Relaxed surfaces of RhTe (P21/c)

Miller indices refer to the conventional cell with roughly a = 4.4 Å, b = 6.5 Å, c = 5.8 Å, beta = 104.5°. A slab's termination, or an adsorbate's site, needn't be the most stable one. Unless it was free, the lattice is the bulk crystal's, which may come from another functional.

A (100) slab (8 Rh and 8 Te atoms), relaxed in RPBE:
16
Lattice="5.8641 0 0 0 6.6584 0 0 0 21.0469" pbc="T T F"
Te 1.682 0.338 7.143
Te 4.614 2.991 7.143
Rh 2.766 4.739 7.88
Rh 5.698 5.249 7.88
Rh 0.05 1.4 8.972
Rh 2.982 1.929 8.972
Te 1.09 3.73 9.577
Te 4.022 6.257 9.577
Te 0.705 0.401 11.47
Te 3.637 2.928 11.47
Rh 1.744 4.729 12.075
Rh 4.676 5.259 12.075
Rh 4.893 1.41 13.167
Rh 1.961 1.92 13.167
Te 0.113 3.667 13.904
Te 3.045 6.32 13.904

A (100) slab with H added as an adsorbate (1 H, 16 Rh and 16 Te atoms), relaxed in RPBE with the first 16 atoms held:
33
Lattice="5.8641 6.6584 0 -5.8641 6.6584 0 0 0 21.0469" pbc="T T F"
Te -1.25 2.991 5.893
Te -4.182 6.997 5.893
Te 1.682 6.997 5.893
Te -1.25 9.65 5.893
Rh -3.098 4.739 6.63
Rh 2.766 4.739 6.63
Rh -0.166 5.249 6.63
Rh -0.166 11.907 6.63
Rh 0.05 1.4 7.722
Rh 0.05 8.058 7.722
Rh -2.882 8.588 7.722
Rh 2.982 8.588 7.722
Te 1.09 3.73 8.327
Te -1.842 6.257 8.327
Te 4.022 6.257 8.327
Te 1.09 10.389 8.327
Te -2.216 2.929 10.236
Te -5.145 7.052 10.21
Te -2.251 9.589 10.198
Te 0.68 7.077 10.27
Rh -4.12 4.708 10.804
Rh 1.729 4.722 10.843
Rh -1.181 11.911 10.832
Rh -1.19 5.265 10.859
Rh -0.936 1.412 11.918
Rh 1.979 8.586 11.942
Rh -1.072 8.104 12.005
Rh -3.873 8.563 12.01
Te 0.12 3.671 12.695
Te -2.888 6.205 12.673
Te 3.062 6.317 12.658
Te 0.152 10.354 12.668
H -2.345 8.926 12.904

A (100) slab with CH3 added as an adsorbate (1 C, 3 H, 16 Rh and 16 Te atoms), relaxed in RPBE with the first 16 atoms held:
36
Lattice="5.8641 6.6584 0 -5.8641 6.6584 0 0 0 21.0469" pbc="T T F"
Te -1.25 2.991 5.893
Te -4.182 6.997 5.893
Te 1.682 6.997 5.893
Te -1.25 9.65 5.893
Rh -3.098 4.739 6.63
Rh 2.766 4.739 6.63
Rh -0.166 5.249 6.63
Rh -0.166 11.907 6.63
Rh 0.05 1.4 7.722
Rh 0.05 8.058 7.722
Rh -2.882 8.588 7.722
Rh 2.982 8.588 7.722
Te 1.09 3.73 8.327
Te -1.842 6.257 8.327
Te 4.022 6.257 8.327
Te 1.09 10.389 8.327
Te -2.22 2.912 10.212
Te -5.115 7.105 10.231
Te 0.705 7.058 10.212
Te -2.271 9.557 10.276
Rh -4.117 4.73 10.795
Rh 1.723 4.717 10.845
Rh -1.187 5.244 10.777
Rh -1.192 11.905 10.816
Rh -0.987 1.411 11.928
Rh -0.968 8.035 11.924
Rh 1.966 8.567 11.905
Rh -3.873 8.596 12.146
Te -2.816 6.231 12.644
Te 3.046 6.311 12.637
Te 0.131 10.32 12.619
Te 0.04 3.698 12.68
H 2.785 3.555 14.24
C -3.296 9.138 14.178
H -2.406 8.582 14.501
H 1.73 2.226 14.842

A (100) slab with CH3 added as an adsorbate (1 C, 3 H, 16 Rh and 16 Te atoms), relaxed in RPBE with the first 16 atoms held:
36
Lattice="5.8641 6.6584 0 -5.8641 6.6584 0 0 0 21.0469" pbc="T T F"
Te -1.25 2.991 5.893
Te -4.182 6.997 5.893
Te 1.682 6.997 5.893
Te -1.25 9.65 5.893
Rh -3.098 4.739 6.63
Rh 2.766 4.739 6.63
Rh -0.166 5.249 6.63
Rh -0.166 11.907 6.63
Rh 0.05 1.4 7.722
Rh 0.05 8.058 7.722
Rh -2.882 8.588 7.722
Rh 2.982 8.588 7.722
Te 1.09 3.73 8.327
Te -1.842 6.257 8.327
Te 4.022 6.257 8.327
Te 1.09 10.389 8.327
Te -2.234 2.93 10.226
Te -5.159 7.043 10.221
Te 0.695 7.08 10.215
Te -2.23 9.573 10.22
Rh -4.123 4.718 10.844
Rh 1.725 4.7 10.826
Rh -1.196 5.272 10.823
Rh -1.192 11.91 10.84
Rh -0.962 1.409 11.926
Rh -0.977 8.072 11.939
Rh -3.903 8.566 11.922
Rh 1.944 8.632 11.957
Te 2.997 6.333 12.57
Te 0.094 3.654 12.654
Te -2.822 6.315 12.665
Te 0.095 10.339 12.68
C 3.215 5.786 14.71
H 3.166 4.695 14.786
H 4.185 6.171 15.04
H 2.389 6.266 15.244
